Relaxed structures from a DFT study of interstitial O at the metastable form of the coincidence interface of Al-terminated θ-CuAl2(001) with N-terminated WC-type TaN(0001)

They can include metastable forms and reference structures, such as a clean host or a free molecule. Learned potentials proposed many of the starting structures, and made any amorphous part.

A slab (Al70Cu35N60Ta45), relaxed in r2SCAN with the first 48 atoms held:
210
Lattice="6.0007 6.0007 0 -12.0015 6.0007 0 0 0 35.68" pbc="T T F"
Ta 0.406 1.334 13.439
Ta 2.379 3.336 13.401
Ta -6.038 5.78 13.444
Ta -8.828 6.54 13.379
Ta -4.007 7.711 13.428
Ta -4.772 10.523 13.443
Ta -2.414 2.139 13.466
Ta -5.202 2.934 13.484
Ta -0.398 4.147 13.478
Ta -3.206 4.921 13.535
Ta 4.409 5.306 13.467
Ta 1.585 6.112 13.48
Ta -1.187 6.921 13.515
Ta -6.847 8.548 13.485
Ta -2.041 9.744 13.464
N 0.813 2.938 14.83
N -1.954 3.702 14.824
N -4.922 4.561 14.791
N -7.68 5.395 14.809
N 0.007 5.747 14.82
N -10.389 6.131 14.807
N -2.795 6.582 14.825
N -5.625 7.399 14.766
N 2.019 7.687 14.844
N -8.499 8.133 14.788
N -3.623 9.255 14.849
N -1.195 0.928 14.883
N 2.797 4.888 14.87
N -6.329 10.164 14.871
N -0.79 8.56 15.039
Al -6.528 4.344 15.823
Al -5.279 8.895 15.844
Al -0.747 2.615 15.869
Al 3.145 6.457 15.865
Al -8.827 6.557 15.943
Al -2.45 8.074 15.897
Al -5.905 11.74 15.856
Al 2.391 3.307 15.981
Cu -4.434 6.116 15.994
Al 0.831 8.003 16.276
Cu -2.296 4.646 16.617
Al 0.194 5.395 16.667
Al -6.345 6.666 17.546
Al -4.558 4.31 17.619
Cu -1.106 0.701 17.705
Cu -2.805 2.608 17.842
Cu -3.472 9.281 17.811
Cu -8.476 8.254 17.87
Ta -8.862 6.585 5.586
N -10.509 6.19 6.314
N -8.464 8.232 6.312
N -7.682 5.405 6.399
N 0.797 2.928 6.524
N -2.911 6.635 6.548
N -5.761 7.388 6.5
N -3.663 9.485 6.499
N -6.438 10.162 6.548
N -1.234 0.998 6.554
N -2.072 3.815 6.559
N -4.907 4.655 6.569
N 2.728 4.959 6.552
N -0.09 5.795 6.557
N 1.905 7.821 6.567
N -0.929 8.631 6.567
Ta -4.098 7.822 7.507
Ta 0.393 1.315 7.625
Ta -2.416 2.144 7.608
Ta -5.243 2.967 7.624
Ta 2.409 3.331 7.621
Ta -0.387 4.11 7.603
Ta -3.231 4.958 7.61
Ta 4.372 5.354 7.608
Ta -6.087 5.759 7.626
Ta 1.58 6.139 7.606
Ta -1.233 6.955 7.607
Ta -6.904 8.57 7.612
Ta -2.035 9.81 7.626
Ta -4.846 10.629 7.611
N 0.778 2.943 9.137
N -10.51 6.131 9.144
N -5.611 7.333 9.122
N -8.409 8.233 9.144
N -3.606 9.331 9.122
N -1.227 0.946 9.164
N -2.007 3.731 9.169
N -4.79 4.52 9.175
N 2.778 4.953 9.162
N -7.543 5.264 9.166
N -0.005 5.731 9.168
N -2.786 6.51 9.169
N 1.993 7.731 9.172
N -0.796 8.513 9.173
N -6.416 10.139 9.154
Ta -8.814 6.534 10.417
Ta 2.392 3.339 10.546
Ta -4.003 7.722 10.542
Ta -4.815 10.536 10.546
Ta 0.382 1.331 10.553
Ta -2.412 2.135 10.581
Ta -5.203 2.926 10.593
Ta -0.413 4.136 10.577
Ta -3.204 4.928 10.593
Ta 4.387 5.34 10.575
Ta -6.003 5.725 10.56
Ta 1.59 6.136 10.58
Ta -1.204 6.926 10.589
Ta -6.816 8.54 10.551
Ta -1.997 9.722 10.563
N -1.213 0.933 12.003
N 0.782 2.933 11.989
N -2.017 3.74 12.031
N -4.813 4.537 12.033
N 2.796 4.942 12.002
N -7.618 5.336 11.969
N -0.013 5.741 12.024
N -10.414 6.138 11.955
N -2.801 6.521 12.025
N -5.622 7.349 11.983
N 1.986 7.739 12.026
N -8.418 8.133 11.95
N -0.809 8.537 12.03
N -3.607 9.327 11.987
N -6.411 10.136 12.003
Cu 1.271 1.34 17.721
Cu 2.111 6.447 18.09
Cu -0.432 3.442 18.181
Cu -6.976 3.912 18.219
Cu -3.821 6.728 18.235
Cu -6.106 9.142 18.188
Al -8.836 5.575 18.511
Al 3.82 4.665 18.899
Al -2.374 4.768 19.24
Al -1.721 7.692 19.209
Al -5.537 11.481 19.314
Al 1.674 2.989 19.613
Al 0.251 5.697 19.554
Al -4.452 2.562 19.73
Al -1.52 1.544 19.813
Al -5.616 5.471 19.813
Al -7.354 7.47 19.893
Al -4.384 8.654 19.916
Cu 2.405 6.388 20.608
Cu -9.63 6.654 20.572
Cu -6.584 3.388 20.684
Cu -0.572 3.614 20.678
Cu -3.519 6.443 20.701
Cu -6.532 9.6 20.665
Al 4.495 5.576 21.809
Al 0.402 1.525 21.907
Al -7.651 5.466 21.87
Al -1.528 5.563 21.95
Al -2.61 8.513 21.95
Al -8.69 8.625 21.941
Al -4.5 10.519 21.92
Al -2.678 2.567 21.966
Al -4.541 4.383 22.006
Al 1.395 4.517 21.985
Al -5.643 7.388 21.953
Al 0.371 7.428 21.974
Cu -6.66 3.467 23.124
Cu -0.593 3.526 23.115
Cu -9.601 6.507 23.131
Cu -3.567 6.472 23.109
Cu 2.388 6.5 23.14
Cu -6.57 9.543 23.132
Al 3.324 4.41 23.989
Al -7.507 7.415 24.068
Al -4.598 8.505 24.149
Al -5.717 11.674 24.124
Al -1.626 1.568 24.167
Al -5.663 5.489 24.207
Al -2.681 4.412 24.268
Al 1.448 2.436 24.426
Al -4.628 2.479 24.36
Al -8.754 4.476 24.384
Al 0.376 5.456 24.391
Al -1.574 7.399 24.365
Cu -6.7 3.385 25.568
Cu -0.588 3.412 25.591
Cu -3.662 6.597 25.564
Al 2.629 6.349 25.864
Al -6.655 9.767 25.89
Cu -6.008 7.177 26.14
Cu -0.77 0.841 26.32
Cu 2.874 3.925 26.28
Cu 0.238 7.166 26.273
Cu -2.878 2.798 26.373
Al -4.739 4.564 26.515
Al -10.463 5.745 26.539
Al -1.753 5.364 26.605
Al -8.44 7.646 26.558
Al -4.084 9.013 26.672
Al -7.671 5.154 26.828
Cu 1.168 2.306 26.984
Cu 0.804 4.911 27.159
Cu -2.012 7.792 27.23
Al -0.874 3.268 28.183
Al 4.035 5.365 28.164
Al -3.942 6.604 28.167
Al -0.059 8.885 28.249
Al 1.977 7.119 28.415
Al -6.496 8.023 28.513
Al 0.221 0.87 28.79
Al 2.805 3.076 28.755
Al -3.489 3.873 28.757
Al -0.581 6.22 28.819
Al -5.125 10.324 28.89
Al -8.965 6.346 28.98
Al -2.539 9.628 28.977
Al -6.191 5.368 29.146
